Relaxed structures from a DFT study of these cases:
- C on Si's site with added H near the interface of SiO2 on the polar faces of 4H-SiC
- C on Si's site near the interface of SiO2 on the polar faces of 4H-SiC

They can include metastable forms and reference structures, such as a clean host or a free molecule. Learned potentials proposed many of the starting structures, and made any amorphous part.

A periodic cell (C92H9O63Si119, charge -1), relaxed in r2SCAN:
283
Lattice="11.0972 0 0 -0.4268 11.089 0 -0.8096 0.6209 25.9901" pbc="T T T"
C 4.063 4.613 0.492
C 4.936 1.606 0.611
C 3.169 7.616 0.632
C 7.947 1.034 0.724
C 1.874 2.37 0.745
C 0.963 5.289 0.717
C 6.149 6.851 0.699
C 8.262 9.022 0.689
C 2.307 10.549 0.744
C 10.839 0.102 0.755
C 9.998 3.042 0.771
C 7.023 3.88 0.777
C 9.174 6.057 0.807
C 0.172 8.279 0.794
C 5.296 9.801 0.769
Si 3.622 2.876 1.209
Si 2.748 5.838 1.157
Si 6.583 2.163 1.339
Si 5.729 5.118 1.295
Si 7.844 7.314 1.345
Si 4.871 8.074 1.333
Si 1.885 8.808 1.336
Si 7.021 10.313 1.261
Si 4.025 11.029 1.346
Si 1.447 0.65 1.369
Si 0.593 3.567 1.373
Si 8.726 4.309 1.387
Si -0.235 6.574 1.428
Si 9.97 9.491 1.369
Si 9.62 1.356 1.483
C 3.603 2.885 3.144
C 2.733 5.832 3.115
C 1.448 0.661 3.249
C 6.574 2.143 3.226
C 5.71 5.103 3.191
C 7.859 7.312 3.227
C 4.861 8.064 3.212
C 1.886 8.797 3.223
C 9.981 9.513 3.25
C 7.016 10.305 3.181
C 4.016 11.027 3.227
C 9.582 1.381 3.319
C 0.599 3.6 3.252
C 8.718 4.349 3.258
C -0.239 6.563 3.281
Si 3.164 1.17 3.847
Si 5.288 3.377 3.836
Si 2.321 4.115 3.812
Si 4.428 6.332 3.82
Si 1.478 7.063 3.846
Si 6.573 8.564 3.832
Si 6.15 0.422 3.854
Si 0.189 1.888 3.916
Si 8.277 2.625 3.886
Si 10.426 4.836 3.89
Si 7.419 5.587 3.852
Si 9.564 7.797 3.885
Si 3.586 9.3 3.859
Si 0.599 10.019 3.875
Si 8.706 10.745 3.893
C 6.142 0.412 5.744
C 3.154 1.169 5.75
C 5.284 3.373 5.735
C 2.314 4.12 5.727
C 7.415 5.59 5.741
C 4.425 6.337 5.721
C 1.466 7.069 5.742
C 6.564 8.561 5.727
C 0.172 1.895 5.792
C 8.27 2.627 5.766
C 10.416 4.846 5.769
C 9.56 7.803 5.765
C 3.579 9.3 5.75
C 0.595 10.027 5.767
C 8.698 10.752 5.772
Si 1.452 0.666 6.406
Si 9.55 1.392 6.394
Si 6.557 2.132 6.379
Si 3.582 2.888 6.386
Si 0.61 3.626 6.39
Si 8.7 4.357 6.379
Si 5.7 5.104 6.358
Si 2.732 5.839 6.384
Si -0.244 6.576 6.379
Si 7.838 7.324 6.363
Si 4.855 8.063 6.367
Si 1.878 8.795 6.391
Si 9.985 9.53 6.4
Si 6.988 10.274 6.394
Si 4.006 11.024 6.385
C 5.689 5.106 8.235
C 7.828 7.333 8.231
C 1.441 0.673 8.295
C 9.543 1.393 8.265
C 6.547 2.126 8.258
C 3.574 2.887 8.285
C 0.605 3.632 8.272
C 8.696 4.358 8.253
C 2.72 5.841 8.281
C -0.247 6.585 8.255
C 4.849 8.064 8.253
C 1.869 8.799 8.278
C 9.98 9.538 8.278
C 6.98 10.28 8.276
C 3.996 11.024 8.274
Si 6.956 3.858 8.845
Si 9.124 6.119 8.845
Si 7.837 0.913 8.931
Si 4.846 1.652 8.938
Si 1.869 2.403 8.936
Si 9.997 3.107 8.875
Si 3.994 4.612 8.921
Si 1.013 5.354 8.936
Si 6.126 6.829 8.879
Si 3.151 7.568 8.924
Si 0.16 8.305 8.918
Si 8.264 9.049 8.905
Si 5.271 9.788 8.913
Si 2.295 10.525 8.92
Si -0.703 11.265 8.924
C 9.999 3.098 10.742
C 6.942 3.848 10.696
C 9.106 6.135 10.686
C 7.831 0.906 10.829
C 1.859 2.415 10.844
C 3.989 4.616 10.832
C 6.116 6.814 10.754
C 3.159 7.578 10.812
C 0.149 8.305 10.812
C 8.268 9.054 10.78
C 5.254 9.802 10.795
C 2.282 10.53 10.807
C -0.714 11.275 10.819
C 4.835 1.657 10.862
C 1.002 5.358 10.86
Si 8.684 4.377 11.126
Si 1.425 0.675 11.425
Si 6.571 2.151 11.447
Si 5.727 5.099 11.383
Si -0.331 6.58 11.435
Si 7.786 7.347 11.407
Si 1.865 8.797 11.424
Si 9.96 9.544 11.431
Si 9.524 1.413 11.481
Si 3.557 2.904 11.5
Si 0.553 3.63 11.486
Si 2.731 5.872 11.47
Si 4.922 8.082 11.463
Si 6.96 10.216 11.47
Si 3.984 11.001 11.471
C 8.672 4.386 12.853
C 6.547 8.54 13.229
C 1.428 0.676 13.284
C 5.762 5.081 13.28
C 7.696 7.406 13.282
C 1.861 8.799 13.301
C 9.957 9.558 13.318
C 6.924 10.121 13.345
C 6.581 2.154 13.372
C 2.76 5.901 13.412
C -0.402 6.577 13.353
C 5.016 8.109 13.367
C 3.982 10.985 13.394
C 9.502 1.427 13.472
C 3.54 2.92 13.463
C 0.512 3.637 13.451
Si 7.565 5.514 13.821
Si 8.294 2.898 13.901
Si 5.308 3.397 13.938
Si 10.125 4.82 13.892
Si 4.58 6.383 13.867
Si 1.342 7.106 13.928
Si 9.407 7.858 13.917
Si 0.576 10.038 13.907
Si 6.143 0.374 13.972
Si 3.125 1.141 13.967
Si 0.164 1.859 14.022
Si 3.577 9.22 14.012
Si 8.612 10.708 14
Si 2.222 4.2 14.06
C 8.643 4.414 15.177
H 1.188 7.182 15.378
O 9.238 7.942 15.538
O 6.018 0.535 15.582
O 2.939 1.022 15.601
O 5.481 3.648 15.573
O 5.066 6.26 15.646
O 3.316 8.971 15.635
O 0.65 10.195 15.556
O 8.595 10.481 15.636
O 0.411 1.636 15.682
O 2.035 4.449 15.694
Si 1.526 0.523 16.242
H 5.131 7.099 16.228
H 8.63 4.445 16.263
Si 8.403 9.045 16.415
Si 5.294 4.844 16.605
O 6.865 8.65 16.675
O 2.502 6.745 17.037
Si 6.284 0.91 17.118
H 10.422 1.702 17.058
Si 2.437 5.134 17.11
Si 3.136 8.252 17.095
O 7.512 1.966 17.262
O 3.942 4.628 17.431
O 4.683 8.057 17.552
O 4.963 1.685 17.696
O 6.38 5.186 17.724
O 1.271 11.466 17.837
O 10.057 1.514 17.936
O 9.149 9.025 17.863
O 6.197 10.658 17.909
O 2.175 9.068 18.087
Si 5.935 9.031 18.184
Si 8.677 2.199 18.363
O 1.572 4.581 18.355
O 8.872 3.809 18.538
O 9.099 6.494 18.735
Si 8.597 8.025 19.016
Si 1.583 10.308 18.962
O 6.992 8.155 19.122
Si 4.64 2.239 19.182
O 3.066 2.595 19.334
Si 5.988 5.053 19.348
Si 8.831 5.102 19.51
O 4.933 9.465 19.55
O 5.496 3.539 19.583
Si 1.951 3.696 19.68
H 4.986 6.033 19.749
O 0.201 10.023 19.739
O 8.216 1.501 19.754
O 2.667 10.639 20.122
O 5.123 1.087 20.186
O 0.599 2.981 20.213
O 7.358 5.228 20.18
O 9.245 8.501 20.412
Si 4.288 10.616 20.426
O 9.909 4.878 20.687
O 2.479 4.67 20.894
Si -0.889 9.699 20.882
Si 8.723 1.169 21.247
Si -0.445 3.584 21.312
O 9.306 10.985 21.285
O 9.588 2.463 21.729
O 1.077 6.698 21.788
O 4.766 10.485 21.996
O 7.415 0.949 22.196
Si 1.687 5.246 22.192
O -0.126 9.084 22.182
O 0.475 4.189 22.526
Si 0.223 7.641 22.792
Si 5.659 11.451 22.952
O 9.976 6.808 23.208
O 2.576 5.483 23.521
O 5.127 1.442 23.679
O 8.822 4.46 24.085
O 1.161 7.862 24.101
O 4.195 3.669 24.216
O 9.731 2.023 24.318
O 5.105 5.98 24.313
O 3.943 8.177 24.273
O 6.678 8.237 24.281
O 2.374 10.104 24.323
O 8.713 10.36 24.331
O 6.17 10.652 24.261
O -0.01 11.251 24.323
O 2.604 1.588 24.359
Si 9.585 5.874 24.462
Si 3.722 5.138 24.608
Si 4.097 2.152 24.691
Si 5.324 7.505 24.822
Si 2.45 8.553 24.778
Si 7.309 9.669 24.822
Si 1.49 11.316 24.89
Si 9.621 11.621 24.881
Si 8.768 3.122 25.033
O 7.394 2.159 25.309
O -0.106 5.641 25.281
O 8.542 6.755 25.348
H 0.976 3.001 25.64
H 6.246 4.491 25.673
H -0.66 8.853 25.689
H 4.459 10.432 25.666

A periodic cell (C92H9O63Si119, charge -1), relaxed in r2SCAN:
283
Lattice="11.0972 0 0 -0.4268 11.089 0 -0.8096 0.6209 25.9901" pbc="T T T"
C 4.063 4.623 0.495
C 4.939 1.616 0.621
C 3.174 7.623 0.638
C 7.953 1.041 0.729
C 1.879 2.377 0.748
C 0.966 5.296 0.721
C 6.154 6.857 0.701
C 8.269 9.027 0.693
C 2.312 10.556 0.747
C 10.845 0.109 0.758
C 10.003 3.049 0.777
C 7.027 3.886 0.778
C 9.177 6.064 0.812
C 0.177 8.285 0.797
C 5.301 9.808 0.772
Si 3.625 2.885 1.215
Si 2.751 5.845 1.162
Si 6.589 2.17 1.345
Si 5.733 5.125 1.296
Si 7.848 7.32 1.349
Si 4.876 8.081 1.336
Si 1.89 8.815 1.339
Si 7.027 10.319 1.264
Si 1.453 0.657 1.373
Si 0.597 3.574 1.377
Si 8.729 4.315 1.391
Si -0.231 6.581 1.431
Si 9.975 9.497 1.372
Si 4.03 11.036 1.351
Si 9.625 1.363 1.488
C 3.608 2.892 3.148
C 2.737 5.838 3.118
C 6.58 2.148 3.23
C 5.715 5.108 3.192
C 7.864 7.317 3.23
C 4.867 8.07 3.215
C 1.891 8.803 3.226
C 7.021 10.31 3.184
C 4.021 11.032 3.23
C 1.454 0.666 3.252
C 9.587 1.386 3.323
C 0.604 3.605 3.256
C 8.723 4.353 3.261
C -0.235 6.569 3.283
C 9.986 9.519 3.252
Si 5.294 3.382 3.839
Si 2.326 4.12 3.816
Si 4.433 6.338 3.822
Si 1.482 7.069 3.849
Si 6.578 8.569 3.836
Si 6.156 0.426 3.857
Si 3.17 1.175 3.851
Si 0.194 1.893 3.92
Si 8.283 2.63 3.89
Si 10.431 4.841 3.893
Si 7.424 5.592 3.855
Si 9.569 7.802 3.888
Si 3.591 9.305 3.862
Si 0.604 10.025 3.877
Si 8.712 10.749 3.896
C 6.148 0.415 5.747
C 5.29 3.376 5.737
C 2.319 4.123 5.729
C 7.42 5.594 5.743
C 4.43 6.341 5.723
C 1.471 7.073 5.744
C 6.569 8.565 5.73
C 3.16 1.172 5.753
C 0.177 1.898 5.794
C 8.275 2.63 5.769
C 10.422 4.85 5.771
C 9.565 7.808 5.767
C 3.584 9.304 5.753
C 0.6 10.031 5.769
C 8.704 10.755 5.775
Si 1.458 0.669 6.408
Si 9.555 1.395 6.396
Si 6.563 2.135 6.381
Si 3.588 2.892 6.388
Si 0.615 3.63 6.391
Si 8.705 4.361 6.38
Si 5.705 5.107 6.36
Si 2.737 5.843 6.386
Si -0.238 6.58 6.381
Si 7.843 7.328 6.365
Si 4.861 8.067 6.37
Si 1.883 8.799 6.393
Si 9.99 9.533 6.402
Si 6.993 10.277 6.397
Si 4.012 11.026 6.388
C 5.695 5.108 8.235
C 7.834 7.336 8.233
C 1.448 0.675 8.297
C 9.547 1.394 8.268
C 6.553 2.125 8.26
C 3.58 2.888 8.285
C 0.61 3.634 8.272
C 8.702 4.36 8.253
C 2.724 5.843 8.28
C -0.243 6.589 8.255
C 4.855 8.067 8.255
C 1.874 8.802 8.279
C 9.985 9.54 8.282
C 6.987 10.281 8.28
C 4.003 11.025 8.278
Si 6.962 3.858 8.844
Si 9.129 6.12 8.845
Si 7.842 0.912 8.937
Si 4.851 1.654 8.941
Si 1.876 2.406 8.936
Si 10.003 3.11 8.874
Si 4 4.614 8.922
Si 1.017 5.356 8.934
Si 6.132 6.83 8.88
Si 3.156 7.57 8.924
Si 0.166 8.308 8.921
Si 8.27 9.052 8.908
Si 5.279 9.789 8.919
Si 2.302 10.527 8.922
Si -0.696 11.268 8.924
C 10.004 3.099 10.741
C 6.949 3.844 10.692
C 9.111 6.135 10.686
C 7.836 0.897 10.839
C 1.865 2.417 10.842
C 3.993 4.617 10.827
C 6.12 6.816 10.751
C 3.159 7.577 10.809
C 0.155 8.308 10.819
C 8.279 9.052 10.786
C 5.262 9.799 10.803
C 2.29 10.531 10.809
C -0.706 11.278 10.822
C 4.841 1.657 10.864
C 1.003 5.36 10.851
Si 8.686 4.377 11.124
Si 1.436 0.68 11.423
Si 5.733 5.096 11.384
Si -0.326 6.58 11.434
Si 7.789 7.344 11.405
Si 1.875 8.798 11.43
Si 9.968 9.547 11.426
Si 9.53 1.416 11.47
Si 6.576 2.149 11.45
Si 3.563 2.909 11.502
Si 0.559 3.634 11.481
Si 2.732 5.871 11.47
Si 4.914 8.075 11.465
Si 6.965 10.194 11.491
Si 3.993 11.001 11.474
C 8.678 4.388 12.852
C 6.559 8.535 13.228
C 1.44 0.679 13.283
C 5.77 5.073 13.259
C 7.702 7.405 13.28
C 1.872 8.802 13.309
C 9.965 9.567 13.33
C 6.589 2.149 13.376
C 0.517 3.645 13.442
C 2.756 5.901 13.382
C -0.397 6.582 13.355
C 5.019 8.093 13.351
C 6.943 10.117 13.391
C 3.995 10.981 13.394
C 9.516 1.439 13.484
C 3.543 2.923 13.46
Si 7.554 5.51 13.816
Si 8.289 2.909 13.9
Si 10.128 4.823 13.89
Si 4.581 6.356 13.928
Si 1.361 7.1 13.927
Si 9.409 7.855 13.893
Si 0.598 10.042 13.909
Si 8.631 10.735 13.94
Si 6.141 0.38 13.983
Si 3.142 1.144 13.96
Si 0.192 1.877 14.012
Si 5.314 3.401 13.95
Si 3.604 9.202 14.023
Si 2.228 4.218 14.056
C 8.646 4.416 15.175
H 1.214 7.174 15.379
O 9.235 7.982 15.517
O 6.015 0.527 15.594
O 2.961 1.008 15.595
O 5.475 3.607 15.58
O 4.833 6.167 15.554
O 3.354 8.956 15.639
O 0.633 10.216 15.559
O 0.447 1.667 15.681
O 2.01 4.476 15.684
O 8.664 10.527 15.731
Si 1.551 0.533 16.241
H 8.622 4.45 16.261
H 8.873 11.289 16.382
Si 5.212 4.907 16.509
Si 8.394 8.959 16.479
O 6.861 8.677 16.705
H 10.402 1.791 16.954
Si 6.144 0.891 17.149
Si 2.44 5.142 17.108
O 2.496 6.752 17.09
Si 3.183 8.239 17.105
O 7.255 2.061 17.376
O 3.919 4.581 17.428
O 9.702 1.332 17.46
O 6.341 5.216 17.623
O 4.762 1.529 17.72
O 4.646 8.157 17.73
O 1.226 11.492 17.844
O 9.188 8.982 17.886
O 6.2 10.671 17.921
O 2.144 9.093 18.021
Si 8.566 2.175 18.296
O 1.541 4.573 18.336
Si 5.926 9.049 18.269
O 8.991 3.73 18.488
O 9.109 6.451 18.715
Si 1.593 10.302 18.936
Si 8.622 7.977 19.048
O 7.029 8.147 19.142
Si 4.561 2.217 19.177
Si 5.954 5.028 19.223
O 2.998 2.572 19.368
O 5.455 3.514 19.458
Si 8.832 5.041 19.458
O 8.311 1.431 19.703
Si 1.905 3.702 19.667
H 4.989 6.01 19.705
O 5.079 9.531 19.706
O 0.215 10.031 19.741
O 7.339 5.122 20.059
O 2.692 10.624 20.085
O 5.099 1.135 20.237
O 0.543 2.98 20.183
O 9.307 8.446 20.425
Si 4.293 10.656 20.481
O 9.856 4.851 20.687
O 2.439 4.664 20.885
Si -0.859 9.676 20.89
Si 8.732 1.13 21.235
Si -0.477 3.569 21.31
O 9.306 10.942 21.289
O 9.571 2.432 21.729
O 1.061 6.689 21.792
O 4.69 10.539 22.072
O 7.404 0.922 22.155
Si 1.665 5.235 22.192
O -0.095 9.088 22.198
O 0.448 4.177 22.517
Si 0.23 7.638 22.806
Si 5.658 11.473 22.973
O 9.973 6.82 23.218
O 2.558 5.471 23.518
O 5.176 1.491 23.717
O 8.824 4.465 24.089
O 1.171 7.848 24.112
O 4.188 3.683 24.226
O 9.737 2.032 24.321
O 5.095 5.991 24.311
O 3.947 8.19 24.278
O 6.68 8.248 24.282
O 2.366 10.103 24.324
O 8.726 10.364 24.335
O 6.189 10.67 24.269
O -0.002 11.27 24.325
O 2.627 1.585 24.358
Si 9.583 5.881 24.469
Si 3.711 5.15 24.609
Si 4.107 2.169 24.706
Si 5.327 7.513 24.824
Si 2.454 8.556 24.785
Si 7.319 9.676 24.826
Si 1.498 11.322 24.893
Si 9.628 11.63 24.886
Si 8.774 3.129 25.04
O 7.406 2.164 25.316
O -0.107 5.645 25.285
O 8.539 6.76 25.353
H 0.981 3.008 25.643
H 6.249 4.496 25.674
H -0.655 8.86 25.692
H 4.464 10.438 25.668

A periodic cell (C92H9O63Si119, charge +3), relaxed in HSE06:
283
Lattice="11.0972 0 0 -0.4268 11.089 0 -0.8096 0.6209 25.9901" pbc="T T T"
C 4.048 4.634 0.511
C 3.152 7.624 0.625
C 4.924 1.634 0.668
C 0.96 5.301 0.735
C 6.143 6.865 0.712
C 8.262 9.034 0.715
C 10.84 0.118 0.78
C 7.952 1.047 0.75
C 1.877 2.383 0.777
C 10.003 3.053 0.804
C 7.022 3.893 0.793
C 9.175 6.07 0.814
C 0.172 8.293 0.818
C 5.294 9.82 0.795
C 2.308 10.562 0.772
Si 3.617 2.9 1.244
Si 2.741 5.854 1.175
Si 5.726 5.132 1.3
Si 4.862 8.088 1.334
Si 1.885 8.821 1.349
Si 7.023 10.329 1.283
Si 1.45 0.664 1.392
Si 6.587 2.179 1.365
Si 0.597 3.581 1.396
Si 8.727 4.323 1.4
Si -0.236 6.587 1.445
Si 7.842 7.323 1.355
Si 9.971 9.503 1.387
Si 4.023 11.044 1.374
Si 9.622 1.367 1.512
C 2.743 5.849 3.134
C 3.613 2.904 3.175
C 5.719 5.118 3.207
C 7.867 7.325 3.244
C 4.867 8.078 3.225
C 1.897 8.809 3.244
C 7.025 10.317 3.206
C 1.461 0.672 3.275
C 9.593 1.394 3.349
C 6.586 2.158 3.254
C 0.611 3.615 3.277
C 8.727 4.364 3.276
C -0.231 6.577 3.303
C 9.991 9.526 3.273
C 4.027 11.04 3.256
Si 5.301 3.395 3.845
Si 2.334 4.132 3.821
Si 4.44 6.348 3.824
Si 6.582 8.577 3.835
Si 6.163 0.435 3.865
Si 3.178 1.185 3.858
Si 0.204 1.901 3.922
Si 8.291 2.641 3.894
Si 10.437 4.85 3.895
Si 7.429 5.601 3.857
Si 1.489 7.077 3.852
Si 9.572 7.809 3.891
Si 3.599 9.312 3.867
Si 0.61 10.03 3.882
Si 8.717 10.755 3.902
C 2.339 4.134 5.74
C 4.448 6.354 5.739
C 6.583 8.574 5.748
C 6.164 0.427 5.767
C 3.18 1.181 5.77
C 0.198 1.905 5.802
C 8.292 2.644 5.783
C 5.307 3.393 5.754
C 10.437 4.857 5.782
C 7.436 5.607 5.76
C 1.486 7.08 5.758
C 9.576 7.815 5.784
C 3.602 9.312 5.772
C 0.613 10.036 5.787
C 8.718 10.763 5.792
Si 1.477 0.676 6.395
Si 9.576 1.407 6.375
Si 6.579 2.152 6.369
Si 3.608 2.903 6.379
Si 0.637 3.636 6.372
Si 8.723 4.374 6.373
Si 5.724 5.124 6.358
Si 2.757 5.852 6.375
Si -0.224 6.585 6.37
Si 7.858 7.338 6.363
Si 4.879 8.076 6.367
Si 1.901 8.805 6.383
Si 10.002 9.539 6.397
Si 7.01 10.287 6.389
Si 4.032 11.035 6.384
C 1.478 0.68 8.298
C 9.578 1.407 8.259
C 6.576 2.147 8.265
C 3.611 2.898 8.291
C 0.644 3.637 8.26
C 8.728 4.377 8.27
C 5.724 5.13 8.259
C 2.758 5.852 8.286
C -0.221 6.591 8.263
C 7.856 7.35 8.262
C 4.885 8.079 8.289
C 1.902 8.808 8.289
C 10.001 9.545 8.303
C 7.012 10.298 8.304
C 4.032 11.033 8.301
Si 10.04 3.123 8.838
Si 6.989 3.877 8.832
Si 9.154 6.133 8.84
Si 7.875 0.948 8.886
Si 4.879 1.668 8.927
Si 1.909 2.412 8.913
Si 4.032 4.619 8.909
Si 1.051 5.352 8.895
Si 6.164 6.845 8.893
Si 3.181 7.575 8.902
Si 0.195 8.309 8.892
Si 8.287 9.059 8.905
Si 5.307 9.804 8.907
Si 2.326 10.534 8.906
Si -0.665 11.281 8.894
C 10.054 3.111 10.71
C 6.982 3.871 10.696
C 9.145 6.149 10.716
C 7.881 0.964 10.811
C 1.911 2.416 10.834
C 4.042 4.618 10.83
C 1.054 5.342 10.81
C 6.164 6.849 10.826
C 3.186 7.578 10.829
C 0.19 8.302 10.795
C 2.326 10.534 10.812
C -0.667 11.287 10.799
C 4.881 1.664 10.875
C 8.276 9.072 10.857
C 5.319 9.811 10.866
Si 8.73 4.367 11.097
Si 1.472 0.689 11.4
Si 9.598 1.445 11.424
Si 6.599 2.195 11.432
Si 0.607 3.623 11.442
Si 5.767 5.1 11.397
Si 2.761 5.84 11.434
Si -0.246 6.558 11.374
Si 7.865 7.323 11.448
Si 4.888 8.075 11.402
Si 1.89 8.81 11.405
Si 10.021 9.557 11.368
Si 7.024 10.346 11.35
Si 3.6 2.912 11.492
Si 4.01 11.022 11.463
C 8.752 4.311 12.826
C 9.981 9.554 13.244
O 7.071 10.623 13.17
C 1.478 0.674 13.276
C 5.827 5.084 13.292
C 2.772 5.831 13.343
C -0.234 6.491 13.272
C 1.862 8.795 13.291
C 9.582 1.433 13.436
C 6.623 2.199 13.392
C 0.562 3.602 13.411
C 7.984 7.188 13.423
C 4.853 8.013 13.41
C 4.052 10.972 13.407
C 3.587 2.92 13.472
Si 10.211 4.766 13.845
Si 7.662 5.361 13.842
Si 9.712 7.777 13.818
Si 6.161 0.5 13.938
Si 8.374 2.862 13.883
Si 4.501 6.21 13.939
Si 1.443 7.05 13.89
Si 0.6 10.051 13.878
Si 8.724 10.783 13.874
Si 3.163 1.156 13.963
Si 0.222 1.866 14
Si 5.343 3.424 13.982
Si 2.234 4.176 14.039
C 6.065 8.169 14.016
Si 3.492 9.252 14.061
C 7.226 8.062 14.537
C 8.751 4.351 15.155
H 1.279 7.129 15.333
O 9.7 7.927 15.449
O 8.471 10.376 15.436
O 0.634 10.205 15.525
O 5.789 11.369 15.526
O 2.943 1.01 15.592
O 5.521 3.638 15.613
O 1.973 4.476 15.647
O 4.725 6.143 15.561
O 0.376 1.63 15.697
O 3.314 8.935 15.659
Si 8.41 8.798 15.879
Si 1.526 0.519 16.215
H 8.735 4.389 16.239
Si 5.155 4.915 16.546
Si 6.28 0.62 17.11
H -0.57 1.809 17.07
Si 2.365 5.126 17.086
O 2.374 6.743 17.096
Si 3.035 8.224 17.123
O 7.616 1.561 17.252
O 3.843 4.567 17.41
O 8.33 8.708 17.448
O 4.994 1.45 17.633
O 6.227 5.312 17.678
O 4.501 8.116 17.774
O 1.177 11.509 17.817
O 6.016 10.296 17.866
O 10.155 1.763 18.002
O 2.072 9.127 18.052
O 1.469 4.532 18.292
Si 8.512 2.152 18.426
O 8.603 3.741 18.505
H -0.277 2.099 18.668
O 8.866 6.413 18.677
Si 5.493 8.986 18.694
Si 8.249 7.901 18.853
Si 1.455 10.329 18.947
Si 4.579 2.163 19.051
O 3.013 2.559 19.173
O 6.667 7.981 19.158
O 5.52 3.421 19.327
Si 5.837 5.003 19.273
Si 8.639 5.043 19.509
Si 1.908 3.654 19.599
O 0.019 10.073 19.61
O 8.214 1.354 19.759
H 4.755 5.838 19.778
O 0.496 2.915 20.045
O 9.032 8.632 20.026
O 4.729 9.486 19.994
O 4.981 1.087 20.163
O 7.178 5.182 20.169
O 2.455 10.695 20.171
O 9.789 4.766 20.586
Si 4.012 10.751 20.674
O 2.435 4.561 20.835
Si 10.058 9.63 20.756
Si -0.504 3.521 21.247
Si 8.658 1.081 21.313
O 9.201 10.883 21.315
O 9.562 2.377 21.67
O 1.045 6.601 21.725
O -0.274 8.888 21.953
O 7.313 0.925 22.183
Si 1.674 5.172 22.154
O 4.489 10.709 22.205
O 0.453 4.098 22.41
Si 0.202 7.56 22.729
Si 5.598 11.522 23.084
O 9.98 6.731 23.2
O 2.534 5.434 23.484
O 5.211 1.564 23.848
O 1.166 7.906 23.98
O 8.829 4.449 24.122
O 9.727 2.023 24.318
O 4.14 3.695 24.251
O 5.057 6.001 24.316
O 3.93 8.199 24.277
O 6.672 8.241 24.304
O 2.354 10.117 24.339
O 6.157 10.636 24.286
O -0.014 11.258 24.346
O 2.62 1.587 24.384
O 8.7 10.377 24.353
Si 9.582 5.863 24.5
Si 3.678 5.163 24.618
Si 4.071 2.203 24.777
Si 5.306 7.519 24.834
Si 2.429 8.563 24.759
Si 7.309 9.667 24.852
Si 1.486 11.328 24.92
Si 9.619 11.63 24.909
Si 8.782 3.115 25.073
O -0.1 5.673 25.311
O 7.433 2.137 25.364
O 8.55 6.761 25.371
H 0.987 3.011 25.673
H 6.243 4.499 25.689
H -0.66 8.869 25.713
H 4.453 10.454 25.692
